Relaxed point defects in Ga3AlP4 (I-42m)

Each is one defect in a periodic cell, named by the atoms that it adds and removes. Nearby atoms may have rearranged, and its site needn't be the most stable one. Unless it was free, the lattice is the bulk crystal's, which may come from another functional.

One interstitial Ni atom (Al6Ga18NiP24, charge +2, atomic moments summing to 1.7 μB), loosely relaxed in HSE06:
49
Lattice="2.7296 -8.1887 -5.459 2.7296 8.1887 -5.459 8.1887 -2.7296 5.459" pbc="T T T"
Ga 5.448 0 -10.898
Ga 5.481 -2.697 -8.163
Ga 8.167 -0.008 -8.173
Ga 5.459 2.722 -8.175
P 6.816 -4.108 -6.801
P 4.065 -1.379 -6.796
P 9.548 -1.362 -6.823
P 6.814 1.356 -6.818
P 4.097 4.095 -6.82
Ga 8.189 -2.726 -5.467
Al 5.459 -0.008 -5.467
Al 10.911 -0.01 -5.453
Ga 2.805 2.709 -5.461
Ga 8.178 2.706 -5.466
Al 5.445 -5.459 -5.431
Ga 2.72 -2.748 -5.427
Al 5.444 5.455 -5.447
P 6.799 -6.818 -4.057
P 4.087 -4.1 -4.073
P 9.517 -4.101 -4.077
P 6.796 -1.393 -4.1
P 12.277 -1.354 -4.086
P 4.085 1.315 -4.071
P 9.557 1.368 -4.098
P 6.818 4.071 -4.104
P 4.088 6.822 -4.092
Ga 10.959 -2.785 -2.788
Ga 8.181 -0.012 -2.825
Ga 5.397 2.76 -2.781
Ga 8.176 -5.472 -2.702
Ga 5.449 -2.745 -2.715
Ga 2.704 -0.014 -2.697
Ga 10.909 2.713 -2.715
Ga 8.125 5.4 -2.69
P 6.805 -4.109 -1.354
P 4.083 -1.385 -1.356
P 9.566 4.101 -1.362
P 9.538 -6.815 -1.334
P 9.553 -1.383 -1.345
P 1.367 1.353 -1.327
P 6.82 1.363 -1.349
Al 8.187 -2.815 0.021
Ga 5.356 0.006 0.019
Ni 8.15 -0.048 -0.032
Al 8.176 2.793 0
P 9.553 -4.117 1.401
P 6.819 -1.369 1.396
P 9.544 1.354 1.38
Ga 8.173 -0.011 2.832

One interstitial Ni atom (Al6Ga18NiP24, charge +1, atomic moments summing to 0.9 μB), loosely relaxed in HSE06:
49
Lattice="2.7296 -8.1887 -5.459 2.7296 8.1887 -5.459 8.1887 -2.7296 5.459" pbc="T T T"
Ga 5.452 -0.01 -10.9
Ga 5.487 -2.717 -8.177
Ga 8.17 0 -8.19
P 9.555 -1.369 -6.851
P 6.821 -4.121 -6.83
P 4.099 -1.357 -6.821
P 6.821 1.366 -6.826
P 4.096 4.107 -6.835
Al 5.45 -5.452 -5.45
Ga 8.154 -2.713 -5.523
Al 5.465 0.008 -5.46
Ga 8.171 2.72 -5.452
Ga 2.749 -2.705 -5.419
Al 10.883 -0.032 -5.445
P 6.805 -6.842 -4.111
P 4.101 -4.092 -4.085
P 9.551 -4.054 -4.097
P 6.826 -1.374 -4.104
P 12.292 -1.353 -4.099
P 4.084 1.364 -4.1
P 9.553 1.369 -4.102
P 6.812 4.089 -4.103
P 4.099 6.819 -4.1
Ni 10.431 -5.943 -3.138
Ga 8.188 -0.003 -2.754
Ga 2.734 -5.453 -2.726
Ga 8.055 -5.416 -2.746
Ga 5.453 -2.713 -2.731
Ga 10.933 -2.693 -2.72
Ga 2.738 -0.004 -2.73
Ga 5.455 2.724 -2.75
Ga 8.177 5.445 -2.748
P 4.093 -1.363 -1.363
P 9.534 -1.362 -1.374
P 6.82 1.357 -1.387
P 9.568 4.112 -1.384
P 9.554 -6.823 -1.314
P 6.789 -4.073 -1.336
P 1.383 1.334 -1.331
Ga 10.941 -0.032 -0.062
Al 8.197 2.738 -0.087
Al 2.731 -2.728 -0.003
Al 8.196 -2.735 -0.001
Ga 5.461 0.002 -0.013
P 6.81 -1.385 1.343
P 9.549 -4.083 1.371
P 9.589 1.359 1.362
Ga 8.191 -5.46 2.718
Ga 8.228 -0.135 2.712

One interstitial Ni atom (Al6Ga18NiP24, charge +4, atomic moments summing to 2.9 μB), loosely relaxed in HSE06:
49
Lattice="2.7296 -8.1887 -5.459 2.7296 8.1887 -5.459 8.1887 -2.7296 5.459" pbc="T T T"
Ga 5.494 -2.672 -8.149
P 6.828 -4.082 -6.797
P 4.075 -1.379 -6.801
P 9.557 -1.345 -6.833
P 6.821 1.365 -6.831
P 4.105 4.116 -6.836
Ga 2.727 -8.172 -5.454
Ga 8.198 -2.698 -5.475
Al 5.456 0.011 -5.482
Ga 2.826 2.748 -5.455
Al 5.46 5.456 -5.451
Al 5.466 -5.45 -5.444
P 6.831 -6.82 -4.069
P 4.093 -4.102 -4.088
P 9.53 -4.085 -4.088
P 6.808 -1.371 -4.109
P 12.284 -1.356 -4.089
P 4.1 1.343 -4.075
P 9.565 1.389 -4.105
P 6.837 4.081 -4.108
P 4.095 6.827 -4.101
Ga 10.961 -2.771 -2.783
Ga 5.457 -2.736 -2.75
Ga 8.184 0.019 -2.835
Ga 5.407 2.789 -2.771
Ga 5.443 -8.181 -2.738
Ga 2.725 -5.453 -2.736
Ga 8.19 -5.453 -2.729
Ga 2.732 -0.009 -2.717
Ga 8.135 5.414 -2.689
P 9.55 -6.821 -1.352
P 6.806 -4.111 -1.381
P 4.094 -1.388 -1.375
P 9.561 -1.366 -1.365
P 6.825 1.374 -1.357
P 9.591 4.119 -1.378
P 1.398 1.354 -1.33
Al 8.182 -8.179 -0.003
Ga 5.455 -5.468 -0.028
Ga 10.911 -5.471 0.009
Al 8.188 -2.826 -0.006
Ga 5.368 -0.017 0.004
Ni 8.175 -0.033 -0.026
Al 8.194 2.82 -0.018
P 9.548 1.37 1.348
P 9.575 -4.098 1.379
P 6.853 -1.372 1.372
Ga 8.2 -5.455 2.717
Ga 8.201 -0.007 2.828

One interstitial Ni atom (Al6Ga18NiP24, charge -2), loosely relaxed in HSE06:
49
Lattice="2.7296 -8.1887 -5.459 2.7296 8.1887 -5.459 8.1887 -2.7296 5.459" pbc="T T T"
Ga 5.472 -2.745 -8.203
P 9.552 -1.355 -6.871
P 6.802 1.344 -6.851
P 4.119 4.101 -6.872
P 6.839 -4.089 -6.847
P 4.072 -1.392 -6.846
Al 5.471 -5.441 -5.478
Ga 8.185 -2.69 -5.459
Al 5.437 -0.026 -5.468
Ga 8.168 2.706 -5.466
Ga 2.719 -2.738 -5.411
Al 10.892 -0.022 -5.449
Ga 2.793 2.744 -5.44
P 6.797 -6.814 -4.111
P 4.123 -4.098 -4.096
P 9.567 -4.062 -4.123
P 12.282 -1.371 -4.118
P 6.809 -1.347 -4.111
P 4.115 1.332 -4.11
P 9.535 1.353 -4.105
P 6.808 4.075 -4.118
P 4.087 6.817 -4.124
Ni 10.478 -5.861 -3.033
Ga 5.453 -8.2 -2.753
Ga 2.721 -5.449 -2.76
Ga 8.14 -5.451 -2.733
Ga 5.463 -2.705 -2.726
Ga 10.913 -2.708 -2.726
Ga 2.75 -0.004 -2.722
Ga 8.177 -0.003 -2.716
Ga 5.449 2.718 -2.733
Ga 8.17 5.446 -2.742
P 6.813 -4.085 -1.363
P 4.1 -1.361 -1.359
P 9.57 -1.342 -1.368
P 1.369 1.359 -1.37
P 6.808 1.355 -1.375
P 9.533 4.073 -1.391
P 9.531 -6.845 -1.286
Al 2.728 -2.731 -0.007
Al 8.209 -2.719 -0.014
Ga 5.462 0.007 0.026
Al 8.169 2.716 -0.007
Ga 10.896 5.441 -0.015
P 6.821 -1.394 1.346
P 9.559 1.37 1.339
P 9.55 -4.08 1.368
Ga 8.195 -5.47 2.716
Ga 8.17 -0.039 2.728

One interstitial Ni atom (Al6Ga18NiP24, charge +3, atomic moments summing to 0.9 μB), loosely relaxed in HSE06:
49
Lattice="2.7296 -8.1887 -5.459 2.7296 8.1887 -5.459 8.1887 -2.7296 5.459" pbc="T T T"
Ga 5.496 -2.696 -8.168
Ga 8.164 -0.003 -8.19
P 6.823 -4.123 -6.821
P 9.553 -1.385 -6.841
P 4.103 -1.349 -6.801
P 6.827 1.374 -6.819
P 4.082 4.106 -6.817
Al 5.446 -5.445 -5.451
Ga 8.14 -2.71 -5.526
Al 5.473 0.02 -5.467
Al 10.88 -0.037 -5.464
Ga 8.177 2.723 -5.461
Al 5.455 5.457 -5.462
Ga 2.763 -2.693 -5.41
Ga 13.637 -2.741 -5.441
P 6.803 -6.855 -4.108
P 4.1 -4.09 -4.068
P 9.587 -4.066 -4.077
P 6.828 -1.371 -4.089
P 12.297 -1.344 -4.094
P 4.078 1.363 -4.078
P 9.557 1.374 -4.105
P 6.815 4.086 -4.102
P 4.097 6.824 -4.09
Ni 10.442 -5.93 -3.177
Ga 8.204 -0.004 -2.769
Ga 5.454 2.732 -2.764
Ga 8.172 5.437 -2.761
Ga 2.73 -5.448 -2.725
Ga 8.037 -5.446 -2.745
Ga 5.45 -2.706 -2.74
Ga 10.953 -2.676 -2.715
Ga 2.737 -0.011 -2.736
P 9.532 -1.357 -1.366
P 6.803 1.34 -1.403
P 9.573 4.117 -1.382
P 9.578 -6.804 -1.312
P 6.796 -4.071 -1.334
P 4.087 -1.367 -1.349
P 1.377 1.336 -1.32
Al 8.187 2.723 -0.157
Ga 10.948 -0.048 -0.065
Al 8.207 -2.739 -0.007
Ga 5.458 -0.004 -0.026
P 6.799 -1.391 1.341
P 9.547 -4.083 1.383
P 9.571 1.386 1.389
Ga 8.196 -5.468 2.707
Ga 8.199 -0.159 2.711
